Relaxed crystal structures

Sc5Pd4Si6 (Immm), relaxed in r2SCAN+rVV10:
{"group": "Immm", "cell": {"a": 3.973, "b": 9.449, "c": 13.161}, "sites": [["Sc", "2a", 0, 0, 0], ["Sc", "4h", 0, 0.1713, 0.5], ["Sc", "4i", 0, 0, 0.2724], ["Pd", "8l", 0, 0.2674, 0.1688], ["Si", "4j", 0.5, 0, 0.4113], ["Si", "8l", 0, 0.3761, 0.3534]]}

Sc5Rh4Si6 (Immm), relaxed in r2SCAN+rVV10:
{"group": "Immm", "cell": {"a": 3.986, "b": 9.248, "c": 13.205}, "sites": [["Sc", "2a", 0, 0, 0], ["Sc", "4h", 0, 0.1726, 0.5], ["Sc", "4i", 0, 0, 0.2739], ["Rh", "8l", 0, 0.2663, 0.1704], ["Si", "4j", 0.5, 0, 0.4111], ["Si", "8l", 0, 0.3661, 0.347]]}

Sc2AgSi2 (P4/mbm), relaxed in r2SCAN+rVV10:
{"group": "P4/mbm", "cell": {"a": 6.632, "c": 4.01}, "sites": [["Sc", "4g", 0.1733, 0.6733, 0], ["Ag", "2b", 0, 0, 0.5], ["Si", "4h", 0.3752, 0.8752, 0.5]]}

Sc2AgSi2 (P4/mbm), relaxed in PBEsol:
{"group": "P4/mbm", "cell": {"a": 6.582, "c": 3.991}, "sites": [["Sc", "4g", 0.1724, 0.6724, 0], ["Ag", "2b", 0, 0, 0.5], ["Si", "4h", 0.3738, 0.8738, 0.5]]}

Sc3Ni4Si4 (Immm), relaxed in r2SCAN+rVV10:
{"group": "Immm", "cell": {"a": 3.821, "b": 6.421, "c": 12.55}, "sites": [["Sc", "2a", 0, 0, 0], ["Sc", "4j", 0.5, 0, 0.3739], ["Ni", "8l", 0, 0.3036, 0.3229], ["Si", "4h", 0, 0.1897, 0.5], ["Si", "4i", 0, 0, 0.2198]]}
